Relaxed structures from a DFT study of interstitial O near the interface of amorphous HfO2 on amorphous InGaZn4O7

They can include metastable forms and reference structures, such as a clean host or a free molecule. Learned potentials proposed many of the starting structures, and made any amorphous part.

A periodic cell (Ga11Hf40In11O158Zn44), relaxed in r2SCAN:
264
Lattice="11 0 0 0 11 0 0 0 26.5684" pbc="T T T"
O 4.386 8.609 0.151
O 10.948 7.106 0.547
O 2.951 6.47 0.673
In 1.479 2.499 0.846
O 6.779 8.964 0.911
O 9.724 9.491 0.862
Zn 7.346 7.105 1.113
Zn 0.171 10.768 1.057
O 6.185 5.542 1.317
Zn 5.918 1.785 1.414
O 1.291 4.461 1.48
Zn 2.87 8.356 1.473
O 1.865 9.949 1.529
O 5.178 10.974 1.519
In 8 10.508 1.575
O 10.874 1.561 2.023
Zn 4.442 6.019 1.973
Zn 3.338 0.053 2.154
Zn 10.185 7.93 2.167
O 7.82 1.437 2.31
O 2.648 1.856 2.471
Zn 5.549 9.143 2.51
O 5.429 3.225 2.582
O 8.92 4.123 2.672
Zn 6.945 4.36 2.689
Ga 9.319 2.357 2.771
O 8.444 7.262 2.773
O 4.262 7.793 2.892
Zn 1.503 5.175 3.215
O 3.481 5.412 3.616
O 0.147 6.516 3.631
O 7.072 9.959 3.571
Zn 1.01 1.84 3.704
In 3.763 3.207 3.736
O 10.291 9.184 3.895
O 4.032 10.578 3.999
In 9.067 5.719 4.105
Zn 5.825 0.25 4.369
O 1.748 3.518 4.441
Zn 8.239 8.7 4.44
O 9.992 1.884 4.51
O 7.111 4.894 4.612
Ga 3.65 7.035 4.626
O 2.231 8.36 4.586
Ga 0.442 7.965 4.739
Zn 10.18 10.947 4.708
O 5.059 2.056 5.031
O 1.316 0.307 5.082
Ga 2.787 10.039 5.166
Zn 6.391 3.371 5.463
O 8.305 7.215 5.657
O 5.086 7.393 5.732
O 10.081 4.978 5.838
Zn 1.079 4.703 5.901
Zn 9.593 3.088 6.089
Zn 6.556 6.143 6.089
O 8.94 10.402 6.099
O 2.422 6.097 6.242
O 6.061 10.847 6.375
O 0.134 7.935 6.548
Ga 1.226 1.391 6.611
O 7.8 2.448 6.696
Zn 4.721 1.304 6.772
Zn 5.432 8.994 6.751
Ga 7.739 0.539 6.901
O 0.489 3.024 6.918
O 5.355 4.502 6.86
O 3.361 9.535 6.885
In 9.497 6.585 7.302
Zn 10.292 9.586 7.336
O 2.886 1.176 7.394
Zn 3.721 5.289 7.492
Zn 1.988 7.655 7.535
O 0.142 0.339 7.672
O 7.635 5.56 7.922
In 6.586 3.691 8.416
O 6.348 8.372 8.448
Ga 2.688 10.513 8.444
O 5.267 2.03 8.5
O 7.749 0.361 8.718
Zn 0.671 3.905 8.713
O 10.695 5.574 8.711
O 9.481 8.411 8.706
O 3.443 6.893 8.833
O 1.489 9.131 8.79
O 2.628 4.158 8.889
Zn 3.35 2.375 9.211
Zn 4.539 8.405 9.332
Ga 0.248 0.962 9.411
Zn 5.786 0.573 9.647
In 6.787 6.515 9.579
O 4.215 10.295 9.585
In 7.939 9.49 9.732
O 2.046 0.795 9.83
O 10.686 2.629 9.81
O 5.358 4.931 9.996
In 0.045 8.962 10.318
O 10.095 10.904 10.318
Zn 8.314 1.442 10.43
O 7.382 3.173 10.401
In 3.277 5.532 10.471
Ga 10.311 5.926 10.455
O 8.461 6.106 10.837
O 4.114 2.082 11.028
O 0.656 7.068 10.977
O 5.487 7.684 10.957
O 6.983 0.054 11.087
O 6.859 8.249 11.115
Zn 5.581 3.389 11.342
O 9.184 8.87 11.509
In 3.342 10.974 11.523
Zn 8.419 4.308 11.663
O 10.42 4.573 11.731
Zn 10.802 2.658 11.772
O 1.583 9.787 11.911
O 2.262 4.521 12.043
Zn 1.978 7.939 12.237
Zn 9.489 10.664 12.238
O 9.121 1.625 12.299
O 3.561 6.79 12.288
Zn 2.763 2.631 12.397
Zn 8.224 7.449 12.504
O 4.706 9.735 12.605
Ga 4.946 7.912 12.854
Zn 6.412 10.722 12.903
O 1.016 1.814 12.981
Zn 0.6 5.403 13.065
O 5.132 3.991 13.156
O 3.69 0.953 13.45
O 6.445 7.006 13.495
O 8.154 4.101 13.574
Zn 3.458 5.103 13.61
Zn 1.034 10.879 13.711
O 6.541 1.584 13.782
O 1.267 7.105 13.819
Ga 8.263 2.266 13.861
O 9.418 6.687 13.888
O 10.2 10.005 13.915
Zn 6.449 5.075 14.008
Zn 10.633 8.122 14.326
O 7.164 9.561 14.283
O 2.944 3.214 14.405
O 10.921 4.272 14.628
Zn 4.041 10.303 14.635
Hf 4.812 2.243 14.663
O 4.454 8.228 14.756
O 2.155 9.724 14.885
Hf 1.128 2.699 14.992
O 9.298 1.525 15.192
Hf 9.258 5.26 15.332
O 3.069 5.768 15.439
Hf 8.717 10.342 15.382
Hf 2.492 7.709 15.453
O 0.961 0.866 15.618
O 7.252 5.88 15.65
Hf 6.516 7.829 15.558
O 4.737 0.7 16.019
O 5.104 3.777 16.022
O 8.441 8.348 16.143
O 8.191 3.754 16.24
O 0.586 7.979 16.166
O 7.497 0.479 16.539
O 10.193 10.018 16.667
O 1.823 3.316 16.818
Hf 1.263 10.282 16.881
O 5.357 6.571 17.022
O 5.834 9.109 17.005
Hf 3.376 4.638 17.113
O 9.799 6.025 17.118
Hf 8.714 2.065 17.233
O 2.854 8.768 17.204
Hf 6.593 4.709 17.388
Hf 10.059 8.026 17.492
Hf 5.818 0.075 17.669
O 1.92 0.69 18.096
O 10.239 3.518 18.071
Hf 4.442 7.925 18.195
O 10.14 1.04 18.313
O 7.228 2.864 18.342
O 2.947 6.222 18.313
Hf 0.892 2.306 18.524
O 4.867 4.259 18.496
O 0.3 9.384 18.666
O 7.671 5.814 18.751
O 8.713 8.662 18.932
O 7.479 0.288 19.003
O 4.707 9.877 18.974
O 5.069 1.486 19.21
O 2.296 3.794 19.235
Hf 9.555 5.106 19.19
O 0.251 6.823 19.315
Hf 9.341 10.599 19.571
O 5.606 7.41 19.834
Hf 4.169 3.226 20.092
Hf 1.82 5.664 20.091
Hf 7.191 1.98 20.323
Hf 7.634 7.672 20.306
O 8.633 3.63 20.387
Hf 1.052 8.77 20.389
O 0.611 1.992 20.527
O 2.732 7.562 20.616
O 2.373 10.308 20.566
Hf 4.335 10.964 20.565
O 10.929 4.663 20.746
O 8.964 1.11 20.856
O 8.96 6.394 20.948
O 5.88 3.408 21.113
O 10.858 10.339 21.063
O 3.314 1.664 21.189
O 3.559 5 21.196
O 8.326 9.507 21.296
O 6.144 0.509 21.435
Hf 9.992 2.732 21.576
Hf 4.666 7.362 21.674
Hf 1.564 0.712 21.846
O 4.687 9.432 21.896
O 10.937 7.977 22.067
O 6.684 7.972 22.168
O 1.389 5.932 22.319
Hf 10.202 5.885 22.477
O 5.726 5.87 22.648
O 7.84 2.523 22.674
Hf 6.571 10.028 22.721
Hf 9.86 9.859 22.849
O 10.825 1.143 22.958
O 1.72 3.249 22.962
Hf 6.527 4.057 22.977
O 1.636 9.71 23.004
Hf 2.943 4.674 23.149
O 10.285 3.93 23.212
O 8.259 5.475 23.446
O 3.55 7.269 23.369
Hf 1.521 7.703 23.468
O 4.61 3.471 23.633
O 8.262 10.875 23.569
O 2.357 0.986 23.784
O 8.816 8.255 23.786
Hf 7.09 7.064 24.102
O 5.71 0.583 24.238
Hf 0.526 2.464 24.493
O 10.944 6.708 24.478
O 6.034 8.877 24.512
Hf 7.746 1.502 24.657
O 10.772 9.657 24.73
Hf 4.053 1.874 24.855
Zn 9.124 4.137 24.908
O 2.449 5.666 24.873
O 7.167 3.569 24.978
Hf 1.831 10.422 24.997
O 9.531 2.088 25.116
O 5.581 6.105 25.262
O 2.137 8.405 25.29
Hf 3.896 7.158 25.484
O 2.385 2.906 25.585
Hf 9.839 8.085 25.641
O 10.971 4.1 25.747
O 3.649 0.016 25.774
O 8.179 6.984 25.912
O 0.811 0.866 26.053
Hf 5.55 10.175 26.069
O 7.272 0.391 26.323
Zn 5.896 4.394 26.273
O 5.093 2.599 26.383
Hf 1.086 5.629 26.415

A periodic cell (Ga11Hf40In11O158Zn44), relaxed in r2SCAN:
264
Lattice="11 0 0 0 11 0 0 0 26.5684" pbc="T T T"
O 4.386 8.613 0.156
O 10.949 7.107 0.547
O 2.953 6.473 0.675
In 1.476 2.498 0.849
O 6.781 8.965 0.909
O 9.725 9.491 0.86
Zn 7.346 7.105 1.112
Zn 0.174 10.766 1.057
O 6.186 5.542 1.317
Zn 5.919 1.786 1.414
O 1.293 4.462 1.483
Zn 2.87 8.357 1.476
O 1.864 9.948 1.539
O 5.178 10.975 1.52
In 8.001 10.508 1.574
O 10.873 1.56 2.024
Zn 4.441 6.017 1.972
Zn 3.339 0.053 2.157
Zn 10.186 7.929 2.167
O 7.819 1.437 2.311
O 2.647 1.856 2.473
Zn 5.55 9.142 2.507
O 5.428 3.225 2.582
O 8.921 4.121 2.673
Zn 6.945 4.36 2.69
Ga 9.318 2.356 2.773
O 8.444 7.261 2.773
O 4.265 7.792 2.893
Zn 1.503 5.173 3.218
O 3.48 5.412 3.618
O 0.147 6.514 3.633
O 7.073 9.958 3.569
Zn 1.01 1.839 3.706
In 3.763 3.206 3.737
O 10.291 9.181 3.895
O 4.033 10.576 4
In 9.067 5.717 4.106
Zn 5.825 0.248 4.369
O 1.748 3.517 4.444
Zn 8.239 8.698 4.437
O 9.991 1.882 4.511
O 7.111 4.892 4.613
Ga 3.652 7.036 4.625
O 2.232 8.358 4.588
Ga 0.443 7.963 4.741
Zn 10.18 10.945 4.707
O 5.059 2.054 5.031
O 1.316 0.305 5.082
Ga 2.787 10.038 5.167
Zn 6.39 3.369 5.463
O 8.304 7.214 5.656
O 5.085 7.39 5.736
O 10.08 4.976 5.84
Zn 1.077 4.7 5.903
Zn 9.591 3.087 6.09
Zn 6.556 6.14 6.09
O 8.941 10.402 6.099
O 2.419 6.094 6.247
O 6.062 10.845 6.375
O 0.132 7.933 6.549
Ga 1.225 1.389 6.611
O 7.8 2.447 6.697
Zn 4.721 1.301 6.772
Zn 5.43 8.993 6.753
Ga 7.739 0.537 6.901
O 0.486 3.021 6.919
O 5.355 4.499 6.86
O 3.365 9.539 6.884
In 9.496 6.584 7.303
Zn 10.29 9.584 7.336
O 2.885 1.177 7.395
Zn 3.721 5.286 7.492
Zn 1.981 7.645 7.542
O 0.145 0.335 7.674
O 7.634 5.558 7.922
In 6.586 3.688 8.415
O 6.347 8.37 8.449
Ga 2.688 10.511 8.443
O 5.267 2.027 8.5
O 7.749 0.358 8.718
Zn 0.67 3.904 8.713
O 10.695 5.574 8.712
O 9.481 8.41 8.706
O 3.444 6.889 8.835
O 1.491 9.126 8.791
O 2.627 4.155 8.888
Zn 3.35 2.373 9.211
Zn 4.537 8.403 9.334
Ga 0.248 0.961 9.412
Zn 5.787 0.57 9.646
In 6.784 6.513 9.579
O 4.215 10.293 9.585
In 7.937 9.487 9.732
O 2.046 0.791 9.83
O 10.687 2.628 9.81
O 5.357 4.927 9.996
In 0.044 8.962 10.319
O 10.095 10.904 10.319
Zn 8.314 1.44 10.43
O 7.382 3.171 10.4
In 3.277 5.528 10.472
Ga 10.308 5.926 10.455
O 8.458 6.105 10.836
O 4.112 2.081 11.028
O 0.653 7.067 10.979
O 5.489 7.68 10.957
O 6.983 0.054 11.087
O 6.858 8.253 11.12
Zn 5.581 3.386 11.342
O 9.184 8.869 11.509
In 3.341 10.972 11.523
Zn 8.417 4.307 11.663
O 10.418 4.573 11.731
Zn 10.8 2.658 11.772
O 1.582 9.785 11.911
O 2.26 4.519 12.043
Zn 1.977 7.937 12.237
Zn 9.486 10.663 12.237
O 9.12 1.625 12.299
O 3.56 6.788 12.287
Zn 2.762 2.629 12.396
Zn 8.223 7.447 12.504
O 4.705 9.731 12.601
Ga 4.945 7.909 12.854
Zn 6.41 10.72 12.901
O 1.015 1.813 12.979
Zn 0.597 5.403 13.066
O 5.131 3.989 13.155
O 3.691 0.95 13.449
O 6.443 7.004 13.496
O 8.152 4.1 13.574
Zn 3.457 5.101 13.608
Zn 1.033 10.877 13.71
O 6.54 1.582 13.782
O 1.266 7.105 13.819
Ga 8.261 2.265 13.861
O 9.417 6.686 13.889
O 10.198 10.004 13.914
Zn 6.447 5.073 14.009
Zn 10.633 8.121 14.325
O 7.161 9.56 14.283
O 2.944 3.212 14.404
O 10.92 4.272 14.628
Zn 4.04 10.301 14.634
Hf 4.812 2.241 14.662
O 4.452 8.228 14.756
O 2.154 9.722 14.885
Hf 1.127 2.698 14.99
O 9.298 1.524 15.191
Hf 9.257 5.259 15.334
O 3.069 5.766 15.436
Hf 8.714 10.341 15.38
Hf 2.491 7.708 15.454
O 0.96 0.865 15.615
Hf 6.514 7.828 15.559
O 7.251 5.88 15.651
O 4.735 0.699 16.018
O 5.103 3.776 16.021
O 8.44 8.348 16.141
O 8.19 3.753 16.239
O 0.584 7.979 16.167
O 7.494 0.48 16.536
O 10.191 10.018 16.665
O 1.821 3.316 16.816
Hf 1.262 10.282 16.88
O 5.354 6.571 17.023
O 5.832 9.109 17.006
Hf 3.376 4.636 17.11
O 9.799 6.026 17.119
Hf 8.712 2.064 17.234
O 2.852 8.769 17.205
Hf 6.592 4.709 17.388
Hf 10.056 8.028 17.491
Hf 5.817 0.075 17.668
O 1.919 0.692 18.093
O 10.238 3.518 18.071
Hf 4.439 7.925 18.197
O 10.14 1.041 18.312
O 7.228 2.866 18.343
O 2.945 6.221 18.307
Hf 0.892 2.307 18.523
O 4.866 4.259 18.495
O 0.295 9.388 18.665
O 7.67 5.813 18.751
O 8.709 8.665 18.93
O 7.482 0.292 19
O 4.707 9.877 18.974
O 5.069 1.486 19.21
O 2.296 3.794 19.234
Hf 9.553 5.106 19.19
O 0.255 6.83 19.318
Hf 9.343 10.6 19.57
O 5.609 7.413 19.834
Hf 4.168 3.227 20.092
Hf 1.823 5.666 20.088
Hf 7.191 1.981 20.323
Hf 7.634 7.675 20.307
O 8.633 3.63 20.387
Hf 1.052 8.768 20.386
O 0.612 1.994 20.527
O 2.739 7.566 20.603
O 2.374 10.308 20.56
Hf 4.335 10.965 20.564
O 10.93 4.665 20.745
O 8.964 1.111 20.856
O 8.962 6.395 20.945
O 5.88 3.409 21.112
O 10.86 10.341 21.062
O 3.313 1.665 21.188
O 3.561 5.005 21.191
O 8.328 9.508 21.295
O 6.144 0.509 21.434
Hf 9.993 2.732 21.576
Hf 4.666 7.367 21.673
Hf 1.564 0.709 21.842
O 4.685 9.435 21.898
O 10.935 7.981 22.068
O 6.684 7.976 22.168
O 1.391 5.941 22.315
Hf 10.205 5.885 22.473
O 5.724 5.872 22.648
O 7.84 2.524 22.674
Hf 6.568 10.031 22.725
Hf 9.857 9.86 22.847
O 10.827 1.147 22.956
O 1.727 3.265 22.971
Hf 6.53 4.06 22.976
O 1.644 9.712 23
Hf 2.952 4.689 23.149
O 10.287 3.932 23.21
O 8.258 5.478 23.442
O 3.546 7.265 23.366
Hf 1.517 7.707 23.471
O 4.613 3.475 23.635
O 8.261 10.878 23.568
O 2.354 0.994 23.782
O 8.811 8.261 23.789
Hf 7.089 7.065 24.101
O 5.71 0.583 24.237
Hf 0.531 2.468 24.49
O 10.942 6.709 24.477
O 6.027 8.876 24.513
Hf 7.748 1.506 24.657
O 10.777 9.652 24.723
Hf 4.052 1.879 24.855
Zn 9.127 4.14 24.908
O 2.45 5.67 24.877
O 7.171 3.573 24.977
Hf 1.833 10.427 24.993
O 9.534 2.089 25.113
O 5.58 6.107 25.263
O 2.141 8.41 25.29
Hf 3.897 7.164 25.485
O 2.387 2.905 25.592
Hf 9.838 8.086 25.64
O 10.973 4.101 25.747
O 3.649 0.019 25.773
O 8.18 6.982 25.911
O 0.811 0.864 26.053
Hf 5.549 10.178 26.069
O 7.273 0.393 26.323
Zn 5.898 4.396 26.271
O 5.098 2.599 26.381
Hf 1.088 5.628 26.418

A periodic cell (Ga11Hf40In11O158Zn44), relaxed in r2SCAN:
264
Lattice="11 0 0 0 11 0 0 0 26.5684" pbc="T T T"
O 4.395 8.624 0.127
O 10.934 7.124 0.561
O 2.951 6.48 0.666
In 1.438 2.554 0.836
O 6.776 8.971 0.902
O 9.705 9.501 0.882
Zn 0.123 10.809 1.043
Zn 7.319 7.106 1.112
O 6.157 5.546 1.308
O 1.884 9.993 1.288
Zn 5.892 1.815 1.443
O 1.272 4.507 1.481
Zn 2.875 8.378 1.47
O 5.189 10.991 1.497
In 7.977 10.518 1.592
Zn 3.322 0.099 2.044
O 10.818 1.595 2.003
Zn 4.41 5.994 1.983
Zn 10.118 7.916 2.181
O 7.768 1.459 2.282
O 2.598 1.872 2.446
Zn 5.539 9.151 2.492
O 5.353 3.256 2.584
O 8.855 4.14 2.67
Zn 6.883 4.374 2.708
Ga 9.258 2.379 2.765
O 8.378 7.257 2.79
O 4.268 7.794 2.869
Zn 1.456 5.197 3.23
O 3.434 5.427 3.626
O 0.05 6.482 3.641
O 7.037 9.97 3.57
Zn 0.941 1.866 3.679
In 3.703 3.202 3.756
O 10.22 9.171 3.896
O 3.936 10.593 3.913
In 9.001 5.709 4.129
Zn 5.731 0.22 4.377
O 1.687 3.528 4.431
O 2.127 8.318 4.352
O 9.9 1.887 4.497
Zn 8.169 8.695 4.473
O 7.041 4.897 4.629
Ga 3.609 7.071 4.601
Ga 0.366 7.937 4.738
Zn 10.096 10.947 4.695
O 1.203 0.317 4.996
Ga 2.632 10.009 4.994
O 4.993 2.059 5.056
Zn 6.322 3.375 5.487
O 8.252 7.194 5.681
O 4.983 7.436 5.781
Zn 1.021 4.688 5.912
O 10.027 4.95 5.857
Zn 9.521 3.062 6.1
Zn 6.486 6.192 6.091
O 8.889 10.391 6.106
O 2.352 6.097 6.253
O 6.005 10.826 6.333
O 0.078 7.924 6.544
Ga 1.176 1.343 6.573
O 7.739 2.399 6.741
O 2.991 9.409 6.691
Zn 4.693 1.254 6.809
Ga 7.661 0.476 6.94
O 0.423 2.968 6.898
O 5.359 4.529 6.899
Zn 5.226 9.041 6.933
O 2.834 1.152 7.332
In 9.47 6.548 7.323
Zn 10.182 9.542 7.343
Zn 3.719 5.349 7.456
Zn 1.983 7.688 7.507
O 0.181 0.226 7.671
O 7.699 5.422 7.97
Ga 2.655 10.414 8.322
In 6.59 3.604 8.413
O 6.444 8.222 8.357
O 5.237 1.988 8.562
Zn 0.68 3.87 8.673
O 10.737 5.56 8.716
O 9.449 8.358 8.744
O 4.467 10.17 8.699
O 7.705 0.227 8.755
O 3.542 6.92 8.841
O 2.629 4.147 8.865
O 1.527 9.036 8.914
Zn 3.338 2.348 9.169
Ga 0.273 0.873 9.396
In 6.767 6.404 9.542
Zn 5.673 0.391 9.631
Zn 4.646 8.404 9.558
O 2.108 0.693 9.769
O 10.801 2.561 9.796
In 7.735 9.293 9.774
O 5.348 4.879 10.033
In 10.961 8.901 10.317
Zn 8.207 1.311 10.441
O 7.366 3.094 10.432
In 3.293 5.532 10.401
O 10.127 10.859 10.361
Ga 10.319 5.864 10.452
O 8.469 6.082 10.861
O 6.166 7.885 10.873
O 3.966 2.197 11.085
O 0.543 7.07 11.127
O 4.296 9.803 11.148
O 6.887 10.953 11.12
Zn 5.567 3.363 11.357
O 8.956 8.837 11.487
Zn 8.428 4.242 11.637
In 2.902 0.277 11.724
Zn 10.796 2.575 11.748
O 10.427 4.495 11.718
O 1.414 9.784 12.041
O 2.229 4.748 12.081
O 3.734 6.853 12.117
Zn 2.11 7.989 12.183
Zn 9.409 10.599 12.215
O 9.12 1.581 12.293
Zn 2.697 2.923 12.334
Zn 8.349 7.325 12.512
Ga 5.284 7.751 12.513
O 4.755 9.524 12.53
O 1.153 1.727 12.864
Zn 6.294 10.829 12.964
Zn 0.505 5.527 13.056
O 5.148 4.041 13.167
O 3.974 0.749 13.512
O 6.612 6.969 13.482
O 8.214 4.099 13.577
Zn 3.517 5.207 13.585
O 6.589 1.651 13.807
O 1.418 7.169 13.801
Zn 0.919 10.79 13.814
Ga 8.327 2.267 13.872
O 9.603 6.624 13.868
O 10.116 9.938 13.894
Zn 6.509 5.021 14.057
O 2.995 3.128 14.312
O 7.076 9.617 14.318
Zn 10.744 8.118 14.355
O 10.958 4.233 14.62
Hf 4.852 2.245 14.688
O 4.508 8.266 14.772
Zn 4.084 10.266 14.84
Hf 1.186 2.688 14.979
O 2.173 9.731 14.953
O 9.331 1.502 15.202
Hf 9.305 5.228 15.353
O 3.116 5.742 15.421
Hf 8.688 10.313 15.39
Hf 2.575 7.706 15.463
O 0.967 0.857 15.585
Hf 6.492 7.838 15.56
O 7.296 5.887 15.658
O 5.135 3.793 16.031
O 4.762 0.758 16.112
O 8.451 8.336 16.114
O 8.22 3.738 16.24
O 0.642 7.928 16.186
O 7.518 0.485 16.557
O 10.234 9.988 16.619
O 1.883 3.302 16.769
Hf 1.292 10.277 16.904
O 5.367 6.578 17.018
O 5.874 9.118 17.039
Hf 3.419 4.651 17.134
O 9.829 6.019 17.124
Hf 8.743 2.05 17.247
O 2.891 8.797 17.236
Hf 6.632 4.712 17.402
Hf 10.083 8.03 17.477
Hf 5.856 0.094 17.719
O 1.961 0.708 18.076
O 10.278 3.518 18.07
Hf 4.474 7.941 18.216
O 10.187 1.025 18.297
O 2.974 6.243 18.304
O 7.268 2.882 18.357
Hf 0.925 2.313 18.524
O 4.907 4.273 18.509
O 0.312 9.396 18.668
O 7.703 5.827 18.753
O 8.736 8.677 18.917
O 7.527 0.322 19.016
O 4.743 9.887 19.007
O 5.101 1.497 19.233
O 2.337 3.812 19.19
Hf 9.589 5.114 19.195
O 0.284 6.839 19.316
Hf 9.38 10.604 19.589
O 5.639 7.414 19.842
Hf 4.197 3.232 20.103
Hf 1.848 5.675 20.091
Hf 7.669 7.684 20.304
Hf 7.232 2.003 20.354
O 8.675 3.651 20.395
Hf 1.079 8.775 20.39
O 0.662 1.994 20.517
O 2.765 7.57 20.613
O 2.404 10.312 20.592
Hf 4.365 10.977 20.594
O 10.977 4.667 20.733
O 9.016 1.136 20.852
O 9 6.407 20.943
O 5.906 3.433 21.112
O 10.896 10.349 21.072
O 3.347 1.675 21.214
O 3.566 4.987 21.199
O 8.37 9.518 21.29
O 6.185 0.516 21.438
Hf 10.051 2.752 21.57
Hf 4.697 7.385 21.686
Hf 1.595 0.716 21.877
O 4.72 9.447 21.916
O 10.969 7.99 22.067
O 6.721 7.986 22.161
O 1.411 5.942 22.32
Hf 10.222 5.906 22.491
O 5.748 5.888 22.643
O 7.844 2.536 22.656
Hf 6.618 10.036 22.724
O 10.841 1.161 22.948
O 1.729 3.234 22.941
Hf 9.909 9.873 22.871
Hf 6.546 4.075 22.984
O 1.63 9.73 23.05
O 10.308 3.953 23.206
Hf 2.944 4.666 23.151
O 8.281 5.492 23.445
O 3.576 7.298 23.376
Hf 1.548 7.714 23.478
O 4.626 3.485 23.629
O 8.301 10.897 23.555
O 2.35 0.987 23.825
O 8.845 8.271 23.786
Hf 7.113 7.078 24.106
O 5.737 0.595 24.227
Hf 0.546 2.464 24.495
O 10.955 6.726 24.484
O 6.076 8.893 24.502
Hf 7.759 1.509 24.656
O 10.772 9.693 24.772
Hf 4.066 1.889 24.859
Zn 9.148 4.144 24.908
O 2.454 5.679 24.859
O 7.189 3.582 24.973
O 9.547 2.107 25.102
Hf 1.848 10.424 25.082
O 5.6 6.113 25.252
O 2.132 8.389 25.306
Hf 3.91 7.158 25.488
O 2.409 2.929 25.583
O 10.997 4.109 25.748
Hf 9.841 8.11 25.659
O 3.685 0.04 25.775
O 8.183 7.003 25.917
O 0.804 0.912 26.056
Hf 5.579 10.187 26.057
O 7.316 0.369 26.296
Zn 5.912 4.402 26.268
O 5.125 2.602 26.375
Hf 1.089 5.667 26.41
